Relaxed surfaces of GeGaSe (P-3m1)

Miller indices refer to the conventional cell with roughly a = 3.9 Å, c = 22.5 Å. A slab's termination, or an adsorbate's site, needn't be the most stable one. Unless it was free, the lattice is the bulk crystal's, which may come from another functional.

A (0001) slab (4 Ga, 4 Ge and 4 Se atoms), relaxed in r2SCAN+D4 with the first 5 atoms held:
12
Lattice="3.8676 0 0 -1.9338 3.3495 0 0 0 33.0362" pbc="T T F"
Ge 0 0 13.791
Ge 0 2.233 14.656
Ga 0 2.233 17.079
Se 1.934 1.116 18.174
Se 0 2.233 21.442
Se 0 2.233 6.971
Ga 1.934 1.116 8.069
Ge 1.934 1.116 10.491
Ge 0 0 11.354
Ga 0 0 22.542
Ga 0 0 24.968
Se 1.934 1.116 26.071

A (10-12) slab (16 Ga, 16 Ge and 16 Se atoms), relaxed in r2SCAN+D4:
48
Lattice="3.8676 0 0 0 23.3462 0 0 0 26.9009" pbc="T T F"
Ge 0 18.232 6.715
Se 0 15.74 7.823
Se 1.934 11.228 7.991
Ge 1.934 19.227 7.968
Ga 1.934 0.619 8.373
Ga 0 7.708 8.819
Ga 0 10.168 8.833
Se 0 2.146 8.957
Ge 1.934 21.527 8.953
Se 1.934 6.185 9.167
Ga 1.934 15.88 9.337
Ge 1.934 18.143 10.152
Ge 0 22.004 10.366
Se 1.934 13.94 10.984
Ga 0 0.937 11.202
Se 0 10.274 11.384
Ge 0 18.439 11.501
Ga 1.934 6.593 11.657
Ga 1.934 8.975 12.176
Se 0 5.191 12.303
Ga 0 14.558 12.409
Ge 0 20.674 12.356
Se 1.934 1.769 12.523
Ge 0 16.808 13.259
Ge 1.934 21.235 13.642
Se 0 12.927 14.378
Ga 1.934 0.138 14.492
Ge 1.934 17.368 14.545
Se 1.934 9.505 14.598
Ga 0 5.721 14.725
Ga 0 8.103 15.244
Ge 1.934 19.603 15.4
Se 1.934 4.422 15.517
Ga 1.934 13.759 15.699
Se 0 0.756 15.917
Ge 1.934 16.039 16.535
Ge 0 19.899 16.748
Ga 0 22.162 17.564
Se 0 8.511 17.734
Se 1.934 12.55 17.944
Ge 0 16.516 17.948
Ga 1.934 4.529 18.068
Ga 1.934 6.988 18.082
Ga 0 14.077 18.528
Se 0 3.468 18.909
Ge 0 18.816 18.932
Se 1.934 22.303 19.078
Ge 1.934 19.811 20.186

A (10-11) slab (16 Ga, 16 Ge and 16 Se atoms), relaxed in r2SCAN+D4:
48
Lattice="3.8676 0 0 1.9338 22.6138 0 0 0 26.8289" pbc="T T F"
Ge 1.934 22.04 6.625
Se 3.867 16.951 7.291
Ge 1.934 0.744 7.618
Se 1.934 13.674 7.647
Ga 1.934 3.007 8.403
Ga 1.934 17.781 8.39
Ge 1.934 20.291 8.515
Ga 3.868 12.722 8.606
Ga 3.868 10.265 8.789
Se 3.868 4.362 9.188
Se 1.934 8.769 9.249
Ge 3.868 20.692 9.945
Ge 1.934 0.522 10.106
Se 1.934 16.426 10.627
Se 3.868 13.057 11.126
Ge 3.868 1.209 11.359
Ga 3.868 3.598 11.628
Ga 1.934 9.401 11.693
Ga 3.868 17.238 11.874
Ga 1.934 11.818 12.002
Ge 3.868 19.641 12.103
Se 3.868 8.066 12.463
Se 1.934 4.66 12.746
Ge 1.934 20.425 13.301
Ge 3.868 0.205 13.528
Se 3.868 15.969 14.083
Se 1.934 12.564 14.366
Ge 1.934 0.988 14.726
Ga 3.868 8.811 14.827
Ga 1.934 3.392 14.955
Ga 3.868 11.229 15.136
Ga 1.934 17.031 15.201
Ge 1.934 19.421 15.47
Se 1.934 7.573 15.703
Se 3.868 4.204 16.202
Ge 3.868 20.108 16.723
Ge 3.868 22.551 16.884
Se 3.868 11.861 17.579
Se 1.934 16.267 17.641
Ga 1.934 10.364 18.04
Ga 1.934 7.907 18.223
Ge 3.868 0.339 18.314
Ga 3.868 2.848 18.439
Ga 3.868 17.622 18.426
Se 3.868 6.956 19.182
Ge 3.868 19.885 19.211
Se 1.934 3.678 19.538
Ge 1.934 21.203 20.204

A (01-11) slab (16 Ga, 16 Ge and 16 Se atoms), relaxed in r2SCAN+D4:
48
Lattice="3.8676 0 0 -1.9338 22.6138 0 0 0 26.8289" pbc="T T F"
Ge 0 21.466 6.815
Se 1.933 13.266 6.952
Ge 0 0.406 7.368
Ga 0 2.798 7.436
Se 1.934 4.32 7.784
Ga 0 12.684 8.173
Se 1.934 16.807 8.944
Ga 0 10.381 9.045
Ge 0 20.364 9.139
Ga 0 17.931 9.749
Ge 0 0.944 9.809
Se 1.933 9.065 9.885
Ga 1.933 4.341 10.342
Se 0 13.813 10.431
Ge 1.934 21.177 10.385
Ge 1.934 1.979 10.796
Se -0.001 5.697 11.083
Ga 1.934 12.85 11.604
Ga 1.934 10.44 12.009
Se 0.001 17.316 12.298
Ge 1.934 20.821 12.759
Se 0 9.403 13.147
Ge 1.933 1.673 13.165
Ga 1.934 18.456 13.256
Ga -0.001 5.15 13.573
Se 1.934 14.203 13.682
Ge 0 21.933 13.664
Ge 0 2.785 14.07
Se 1.933 6.29 14.531
Ga 0 13.166 14.82
Ga 0 10.756 15.225
Se 1.934 17.909 15.746
Ge 0 21.627 16.033
Ge 0 2.429 16.444
Se 1.934 9.793 16.397
Ga 0.001 19.265 16.487
Se 0 14.541 16.944
Ge 0 0.048 17.02
Ga 1.933 5.675 17.08
Ge 1.934 3.242 17.689
Ga 1.934 13.225 17.784
Se 0 6.799 17.885
Ga 1.934 10.922 18.656
Se 0 19.286 19.045
Ga 1.934 20.808 19.393
Ge 0 0.586 19.461
Se 0 10.34 19.877
Ge 1.934 2.14 20.014
